Relaxed structures: CsAgCdTe2

In CsAgCdTe2, every Te atom was replaced by S or Se. Each began in the structure of CsAgCdTe2, and the atoms and the lattice relaxed within its symmetry.

CsAgCdTe2 (I-4m2), relaxed in HSE06 (VASP):
{"group": "I-4m2", "cell": {"a": 4.662, "c": 15.975}, "sites": [["Ag", "2d", 0, 0.5, 0.75], ["Cd", "2c", 0, 0.5, 0.25], ["Cs", "2a", 0, 0, 0], ["Te", "4e", 0, 0, 0.3587]]}

CsAgCdTe2 (I-4m2), relaxed in PBEsol (GPAW):
{"group": "I-4m2", "cell": {"a": 4.548, "c": 15.551}, "sites": [["Ag", "2d", 0, 0.5, 0.75], ["Cd", "2c", 0, 0.5, 0.25], ["Cs", "2a", 0, 0, 0], ["Te", "4e", 0, 0, 0.3623]]}

CsAgCdTe2 (I-4m2), relaxed in BLYP (SIESTA):
{"group": "I-4m2", "cell": {"a": 4.852, "c": 16.465}, "sites": [["Ag", "2d", 0, 0.5, 0.75], ["Cd", "2c", 0, 0.5, 0.25], ["Cs", "2a", 0, 0, 0], ["Te", "4e", 0, 0, 0.3584]]}

CsAgCdS2 (I-4m2), relaxed in PBEsol (GPAW):
{"group": "I-4m2", "cell": {"a": 4.228, "c": 14.19}, "sites": [["Ag", "2d", 0, 0.5, 0.75], ["Cd", "2c", 0, 0.5, 0.25], ["Cs", "2a", 0, 0, 0], ["S", "4e", 0, 0, 0.3583]]}

CsAgCdS2 (I-4m2), relaxed in r2SCAN (VASP):
{"group": "I-4m2", "cell": {"a": 4.299, "c": 14.49}, "sites": [["Ag", "2d", 0, 0.5, 0.75], ["Cd", "2c", 0, 0.5, 0.25], ["Cs", "2a", 0, 0, 0], ["S", "4e", 0, 0, 0.3559]]}

CsAgCdS2 (I-4m2), relaxed in BLYP (SIESTA):
{"group": "I-4m2", "cell": {"a": 4.486, "c": 14.954}, "sites": [["Ag", "2d", 0, 0.5, 0.75], ["Cd", "2c", 0, 0.5, 0.25], ["Cs", "2a", 0, 0, 0], ["S", "4e", 0, 0, 0.3541]]}

CsAgCdSe2 (I-4m2), relaxed in PBEsol (GPAW):
{"group": "I-4m2", "cell": {"a": 4.344, "c": 14.67}, "sites": [["Ag", "2d", 0, 0.5, 0.75], ["Cd", "2c", 0, 0.5, 0.25], ["Cs", "2a", 0, 0, 0], ["Se", "4e", 0, 0, 0.3614]]}

CsAgCdSe2 (I-4m2), relaxed in r2SCAN (VASP):
{"group": "I-4m2", "cell": {"a": 4.418, "c": 15.019}, "sites": [["Ag", "2d", 0, 0.5, 0.75], ["Cd", "2c", 0, 0.5, 0.25], ["Cs", "2a", 0, 0, 0], ["Se", "4e", 0, 0, 0.3587]]}

CsAgCdSe2 (I-4m2), relaxed in BLYP (SIESTA):
{"group": "I-4m2", "cell": {"a": 4.616, "c": 15.488}, "sites": [["Ag", "2d", 0, 0.5, 0.75], ["Cd", "2c", 0, 0.5, 0.25], ["Cs", "2a", 0, 0, 0], ["Se", "4e", 0, 0, 0.3573]]}

CsAgCdSe2 (I-4m2), held on the lattice of CsAgCdTe2, relaxed in HSE06 (VASP):
{"group": "I-4m2", "cell": {"a": 4.663, "c": 15.975}, "sites": [["Ag", "2d", 0, 0.5, 0.75], ["Cd", "2c", 0, 0.5, 0.25], ["Cs", "2a", 0, 0, 0], ["Se", "4e", 0, 0, 0.3459]]}

CsAgCdSe2 (I-4m2), held on the lattice of CsAgCdTe2, relaxed in PBEsol (GPAW):
{"group": "I-4m2", "cell": {"a": 4.548, "c": 15.549}, "sites": [["Ag", "2d", 0, 0.5, 0.75], ["Cd", "2c", 0, 0.5, 0.25], ["Cs", "2a", 0, 0, 0], ["Se", "4e", 0, 0, 0.3502]]}

CsAgCdSe2 (I-4m2), held on the lattice of CsAgCdTe2, relaxed in r2SCAN (VASP):
{"group": "I-4m2", "cell": {"a": 4.639, "c": 15.99}, "sites": [["Ag", "2d", 0, 0.5, 0.75], ["Cd", "2c", 0, 0.5, 0.25], ["Cs", "2a", 0, 0, 0], ["Se", "4e", 0, 0, 0.3473]]}

CsAgCdSe2 (I-4m2), held on the lattice of CsAgCdTe2, relaxed in BLYP (SIESTA):
{"group": "I-4m2", "cell": {"a": 4.852, "c": 16.464}, "sites": [["Ag", "2d", 0, 0.5, 0.75], ["Cd", "2c", 0, 0.5, 0.25], ["Cs", "2a", 0, 0, 0], ["Se", "4e", 0, 0, 0.346]]}
